Relaxed structures: P4/nmm ZrSiS(001) on Pnma SrRuO3(010)

5 cells of ZrSiS(001) on 2 of SrRuO3(010), with [2-10] along [10-1]; the film is strained by −0.6% and −1.3% in the plane and +1.0% along its normal. The learned potential PET-MAD placed the film on the substrate, for up to three pairs of terminations. DFT then relaxed up to 6 Å on each side of the interface, with the rest of the substrate held and the rest of the film rigid, and the same atoms of each slab alone.

The interface (36 O, 12 Ru, 20 S, 20 Si, 12 Sr and 20 Zr atoms), relaxed in r2SCAN+rVV10:
120
Lattice="5.5315 5.5681 0 -5.5315 5.5681 0 0 0 40.96" pbc="T T F"
O -1.221 4.014 6.753
O -3.987 4.338 6.753
O 1.545 4.338 6.753
O -1.221 9.582 6.753
Ru 0 0 6.978
Ru -2.766 2.784 6.978
Ru 2.766 2.784 6.978
Ru 0 5.568 6.978
O 1.221 1.554 7.203
O -1.545 6.798 7.203
O 3.987 6.798 7.203
O 1.221 7.122 7.203
Sr -0.124 2.766 8.94
O -2.745 3.092 8.94
O 2.786 3.092 8.94
O 0.02 5.261 8.94
Sr -2.889 5.587 8.94
Sr 2.642 5.587 8.94
Sr -0.124 8.334 8.94
O 0.02 10.829 8.94
O 1.221 1.554 10.677
O -1.545 6.798 10.677
O 3.987 6.798 10.677
O 1.221 7.122 10.677
Ru 0 0 10.902
Ru -2.766 2.784 10.902
Ru 2.766 2.784 10.902
Ru 0 5.568 10.902
O -1.221 4.014 11.127
O -3.987 4.338 11.127
O 1.545 4.338 11.127
O -1.221 9.582 11.127
O -0.02 0.266 12.842
O -0.008 5.832 12.84
O -2.786 8.092 12.839
O 2.756 8.082 12.843
Sr 0.118 2.792 12.867
Sr -2.643 5.563 12.858
Sr 2.887 5.556 12.868
Sr 0.124 8.362 12.87
O -3.959 4.35 14.636
O -1.196 3.999 14.662
O 1.564 4.367 14.674
O -1.201 9.556 14.66
Ru -2.753 2.782 14.869
Ru 2.757 2.793 14.866
Ru 0.001 5.577 14.866
Ru 0.003 11.117 14.869
O 1.192 1.573 15.019
O -1.565 6.791 15.003
O 3.965 6.76 15.035
O 1.204 7.148 15.033
Sr -2.866 5.512 16.711
Sr -0.084 2.837 16.78
O -2.711 2.987 16.787
O 2.748 2.996 16.779
O -0.004 5.402 16.792
Sr 2.639 5.568 16.789
Sr -0.138 8.348 16.794
O 0.043 10.874 16.773
S -0.584 0.771 19.703
S 0.562 4.05 19.714
S -2.776 5.202 19.74
S 1.636 7.394 19.678
S -1.627 8.539 19.721
Zr 1.655 1.856 20.775
Zr -1.671 2.958 20.769
Zr 2.765 5.189 20.788
Zr -0.549 6.301 20.766
Zr 0.544 9.652 20.774
Si -0.007 2.407 22.923
Si -3.326 3.521 22.921
Si 2.21 3.517 22.923
Si -1.111 4.632 22.917
Si 4.424 4.636 22.925
Si 1.1 5.745 22.923
Si -4.43 5.752 22.92
Si -2.213 6.861 22.922
Si 3.311 6.864 22.92
Si -0.002 7.974 22.917
Zr -0.557 0.737 25.112
Zr 0.549 4.077 25.112
Zr -2.77 5.191 25.112
Zr 1.655 7.418 25.112
Zr -1.664 8.532 25.112
S 1.655 1.85 26.015
S -1.664 2.964 26.015
S 2.761 5.191 26.015
S -0.558 6.305 26.015
S 0.548 9.646 26.015
S -0.556 0.736 28.024
S 0.55 4.076 28.024
S -2.769 5.19 28.024
S 1.657 7.417 28.024
S -1.662 8.531 28.024
Zr 1.657 1.849 28.928
Zr -1.662 2.963 28.928
Zr 2.763 5.19 28.928
Zr -0.556 6.304 28.928
Zr 0.551 9.644 28.928
Si -0.002 2.407 31.097
Si -3.321 3.521 31.097
Si 2.208 3.519 31.094
Si -1.111 4.632 31.094
Si 4.423 4.634 31.097
Si -4.43 5.746 31.094
Si 1.104 5.748 31.097
Si -2.215 6.862 31.097
Si 3.314 6.86 31.094
Si -0.005 7.973 31.094
Zr -0.556 0.736 33.263
Zr 0.55 4.077 33.263
Zr -2.768 5.191 33.263
Zr 1.657 7.418 33.263
Zr -1.662 8.532 33.263
S 1.656 1.849 34.236
S -1.663 2.963 34.236
S 2.763 5.19 34.236
S -0.556 6.304 34.236
S 0.55 9.645 34.236

The strained slab of P4/nmm ZrSiS(001) alone (20 S, 20 Si and 20 Zr atoms), relaxed in r2SCAN+rVV10:
60
Lattice="5.5315 5.5681 0 -5.5315 5.5681 0 0 0 28" pbc="T T F"
S -0.555 0.735 6.742
S 0.551 4.076 6.742
S -2.768 5.189 6.742
S 1.658 7.417 6.742
S -1.661 8.53 6.742
Zr 1.658 1.849 7.74
Zr -1.661 2.962 7.74
Zr 2.764 5.189 7.74
Zr -0.555 6.303 7.74
Zr 0.551 9.644 7.74
Si -0.002 2.405 9.911
Si -3.32 3.519 9.911
Si 2.211 3.519 9.908
Si -1.108 4.633 9.908
Si 4.424 4.632 9.911
Si -4.427 5.746 9.908
Si 1.105 5.746 9.911
Si -2.214 6.86 9.911
Si 3.317 6.86 9.908
Si -0.002 7.973 9.908
Zr -0.555 0.735 12.097
Zr 0.552 4.076 12.097
Zr -2.767 5.189 12.097
Zr 1.658 7.417 12.097
Zr -1.661 8.53 12.097
S 1.658 1.849 13
S -1.661 2.962 13
S 2.764 5.189 13
S -0.555 6.303 13
S 0.551 9.644 13
S -0.553 0.734 15.009
S 0.553 4.075 15.009
S -2.766 5.188 15.009
S 1.66 7.416 15.009
S -1.659 8.529 15.009
Zr 1.66 1.847 15.913
Zr -1.659 2.961 15.913
Zr 2.766 5.188 15.913
Zr -0.553 6.302 15.913
Zr 0.554 9.643 15.913
Si 0.001 2.405 18.082
Si -3.318 3.519 18.082
Si 2.211 3.517 18.078
Si -1.108 4.631 18.078
Si 4.426 4.633 18.082
Si -4.427 5.744 18.078
Si 1.107 5.746 18.082
Si -2.212 6.86 18.082
Si 3.317 6.858 18.078
Si -0.002 7.971 18.078
Zr -0.553 0.735 20.247
Zr 0.553 4.075 20.247
Zr -2.766 5.189 20.247
Zr 1.66 7.416 20.247
Zr -1.659 8.53 20.247
S 1.659 1.848 21.22
S -1.66 2.961 21.22
S 2.766 5.189 21.22
S -0.553 6.302 21.22
S 0.553 9.643 21.22

The interface (36 O, 12 Ru, 20 S, 20 Si, 12 Sr and 20 Zr atoms), relaxed in r2SCAN+rVV10:
120
Lattice="5.5315 5.5681 0 -5.5315 5.5681 0 0 0 40.32" pbc="T T F"
Sr -0.124 2.766 6.723
O -2.745 3.092 6.723
O 2.786 3.092 6.723
O 0.02 5.261 6.723
Sr -2.889 5.587 6.723
Sr 2.642 5.587 6.723
Sr -0.124 8.334 6.723
O 0.02 10.829 6.723
O 1.221 1.554 8.46
O -1.545 6.798 8.46
O 3.987 6.798 8.46
O 1.221 7.122 8.46
Ru 0 0 8.685
Ru -2.766 2.784 8.685
Ru 2.766 2.784 8.685
Ru 0 5.568 8.685
O -1.221 4.014 8.91
O -3.987 4.338 8.91
O 1.545 4.338 8.91
O -1.221 9.582 8.91
O -0.02 0.307 10.647
Sr 0.124 2.802 10.647
Sr -2.642 5.55 10.647
Sr 2.889 5.55 10.647
O -0.02 5.876 10.647
O -2.786 8.045 10.647
O 2.745 8.045 10.647
Sr 0.124 8.37 10.647
O -1.229 4.028 12.376
O -3.992 4.334 12.41
O 1.535 4.33 12.358
O -1.227 9.58 12.37
Ru -2.749 2.773 12.605
Ru 2.759 2.776 12.629
Ru 0.015 5.577 12.636
Ru 5.521 5.574 12.605
O 3.947 6.761 12.719
O 1.193 1.575 12.794
O -1.557 6.787 12.824
O 1.199 7.145 12.788
O -2.672 2.935 14.481
O -0.095 10.972 14.476
O 2.72 3.108 14.561
O 0.086 5.256 14.559
Sr -2.818 5.52 14.699
Sr -0.048 8.394 14.7
Sr -0.055 2.766 14.757
Sr 2.747 5.599 14.753
O 1.329 1.348 16.298
O -1.419 6.964 16.272
O 1.392 7.002 16.346
O 1.341 9.738 16.332
O 4.133 6.963 16.496
Ru -2.781 2.827 16.611
O -1.454 4.239 16.587
Ru 5.486 5.538 16.608
Ru 0.005 5.638 16.627
Ru -2.818 8.293 16.603
O -1.347 9.677 16.585
O 1.377 4.153 16.874
S 0.213 6.313 18.929
S -2.994 7.565 18.928
S -0.833 3.005 19.099
S 3.598 5.304 19.098
S 1.384 9.717 19.105
Zr 1.38 4.156 19.934
Zr 0.257 0.81 19.981
Zr -1.939 5.235 19.973
Zr 2.505 7.497 19.983
Zr -0.83 8.64 19.975
Si 0.832 2.489 22.138
Si 3.035 3.596 22.142
Si -0.274 4.711 22.142
Si -3.594 5.833 22.142
Si 1.93 5.818 22.14
Si -1.386 6.938 22.129
Si 0.824 8.042 22.143
Si -2.496 3.597 22.159
Si 4.147 6.937 22.165
Si -0.274 10.277 22.158
Zr -0.832 3.039 24.335
Zr 3.593 5.266 24.335
Zr 0.274 6.38 24.335
Zr -3.045 7.494 24.335
Zr 1.381 9.721 24.335
S 0.274 0.812 25.238
S 1.38 4.153 25.238
S -1.939 5.267 25.238
S 2.486 7.494 25.238
S -0.833 8.607 25.238
S -0.831 3.038 27.248
S 3.595 5.266 27.248
S 0.276 6.379 27.248
S -3.043 7.493 27.248
S 1.382 9.72 27.248
Zr 0.276 0.811 28.151
Zr 1.382 4.152 28.151
Zr -1.937 5.266 28.151
Zr 2.489 7.493 28.151
Zr -0.83 8.606 28.151
Si 0.827 2.481 30.317
Si -2.492 3.594 30.317
Si 3.042 3.596 30.32
Si -0.277 4.71 30.32
Si -3.596 5.824 30.32
Si 1.933 5.822 30.317
Si -1.386 6.935 30.317
Si 4.148 6.937 30.32
Si 0.829 8.051 30.32
Si -0.279 10.276 30.317
Zr -0.831 3.039 32.486
Zr 3.595 5.266 32.486
Zr 0.276 6.38 32.486
Zr -3.043 7.494 32.486
Zr 1.382 9.721 32.486
S 0.275 0.811 33.459
S 1.382 4.152 33.459
S -1.937 5.266 33.459
S 2.488 7.493 33.459
S -0.831 8.607 33.459
